Relaxed structures: Fm-3m Au(100) on R-3m AgInO2(01-12)

5 cells of Au(100) on 2 of AgInO2(01-12), with [031] along [2-1-10]; the film is strained by +1.2% and +0.8% in the plane and −1.8% along its normal. The learned potential PET-MAD placed the film on the substrate, for up to three pairs of terminations. DFT then relaxed up to 6 Å on each side of the interface, with the rest of the substrate held and the rest of the film rigid, and the same atoms of each slab alone.

The interface (Ag18Au30In18O36), relaxed in r2SCAN+rVV10:
102
Lattice="6.5509 0 0 0 6.5816 0 0 0 48" pbc="T T F"
O 3.275 2.051 6.505
O 6.55 2.051 6.505
In 1.637 3.17 7.144
In 4.913 3.17 7.144
Ag 0.001 0.081 7.197
Ag 3.276 0.081 7.197
O 0 4.594 7.606
O 3.275 4.594 7.606
O 1.638 2.88 9.275
O 4.913 2.88 9.275
In 0 4.196 9.778
In 3.276 4.196 9.778
Ag 1.64 0.893 9.863
Ag 4.916 0.893 9.863
O 1.638 5.473 10.394
O 4.913 5.473 10.394
O 0 3.678 11.907
O 3.276 3.678 11.907
Ag 0 1.691 12.503
Ag 3.276 1.691 12.503
In 1.638 4.982 12.503
In 4.913 4.982 12.503
O 0 6.286 13.099
O 3.276 6.286 13.099
O 1.638 4.493 14.624
O 4.913 4.493 14.624
Ag 1.638 2.506 15.22
Ag 4.913 2.506 15.22
In 0 5.797 15.22
In 3.276 5.797 15.22
O 1.638 0.519 15.816
O 4.913 0.519 15.816
O 0 5.309 17.341
O 3.276 5.309 17.341
In 1.638 0.031 17.937
In 4.913 0.031 17.937
Ag 0 3.321 17.937
Ag 3.276 3.321 17.937
O 0 1.334 18.533
O 3.276 1.334 18.533
O 1.638 6.123 20.058
O 4.913 6.123 20.058
In 0 0.846 20.654
In 3.276 0.846 20.654
Ag 1.638 4.136 20.654
Ag 4.913 4.136 20.654
O 1.638 2.15 21.25
O 4.913 2.15 21.25
O 0 0.357 22.775
O 3.276 0.357 22.775
In 1.638 1.661 23.371
In 4.913 1.661 23.371
Ag 0 4.952 23.371
Ag 3.276 4.952 23.371
O 0 2.964 23.967
O 3.276 2.964 23.967
O 1.636 1.158 25.487
O 4.915 1.163 25.484
In -0.001 2.469 26.083
In 3.277 2.47 26.075
Ag 1.635 5.748 26.097
Ag 4.917 5.756 26.094
O 1.637 3.752 26.685
O 4.915 3.763 26.686
O 6.539 1.95 28.206
O 3.29 1.961 28.184
In 1.641 3.224 28.81
In 4.912 3.285 28.809
Ag 0.062 6.522 28.761
Ag 3.263 6.54 28.768
O 0.015 4.522 29.299
O 3.244 4.52 29.322
Au 1.687 1.222 31.189
Au 4.272 2.41 31.434
Au 5.626 6.549 31.426
Au 0.332 3.709 31.504
Au 2.992 5.264 31.463
Au 2.33 3.159 33.393
Au 4.938 4.49 33.398
Au 1.013 5.801 33.377
Au 3.6 0.51 33.454
Au 6.284 1.833 33.458
Au 1.671 1.179 35.447
Au 4.274 2.493 35.416
Au 0.346 3.819 35.436
Au 2.973 5.111 35.446
Au 5.613 6.448 35.431
Au 3.63 0.517 37.445
Au 6.25 1.833 37.445
Au 2.319 3.149 37.445
Au 4.94 4.466 37.445
Au 1.009 5.782 37.445
Au 1.66 1.169 39.475
Au 4.281 2.485 39.475
Au 0.35 3.802 39.475
Au 2.97 5.118 39.475
Au 5.591 6.434 39.475
Au 3.626 0.512 41.471
Au 6.247 1.828 41.471
Au 2.316 3.145 41.471
Au 4.936 4.461 41.471
Au 1.006 5.777 41.471

The strained slab of Fm-3m Au(100) alone (Au30), relaxed in r2SCAN+rVV10:
30
Lattice="6.5509 0 0 0 6.5816 0 0 0 24" pbc="T T F"
Au 1.672 1.172 7.004
Au 4.293 2.489 7.003
Au 0.362 3.805 7.003
Au 2.982 5.121 7.003
Au 5.602 6.438 7.003
Au 3.636 0.514 8.981
Au 6.256 1.83 8.981
Au 2.326 3.146 8.98
Au 4.946 4.462 8.98
Au 1.015 5.779 8.981
Au 1.669 1.171 10.997
Au 4.29 2.487 10.998
Au 0.36 3.803 10.997
Au 2.98 5.12 10.997
Au 5.6 6.436 10.997
Au 3.634 0.511 13.009
Au 6.255 1.828 13.009
Au 2.324 3.144 13.009
Au 4.944 4.46 13.009
Au 1.014 5.777 13.009
Au 1.665 1.164 15.04
Au 4.285 2.48 15.04
Au 0.355 3.797 15.04
Au 2.975 5.113 15.04
Au 5.596 6.429 15.04
Au 3.631 0.507 17.035
Au 6.251 1.823 17.035
Au 2.321 3.139 17.035
Au 4.941 4.456 17.035
Au 1.01 5.772 17.035
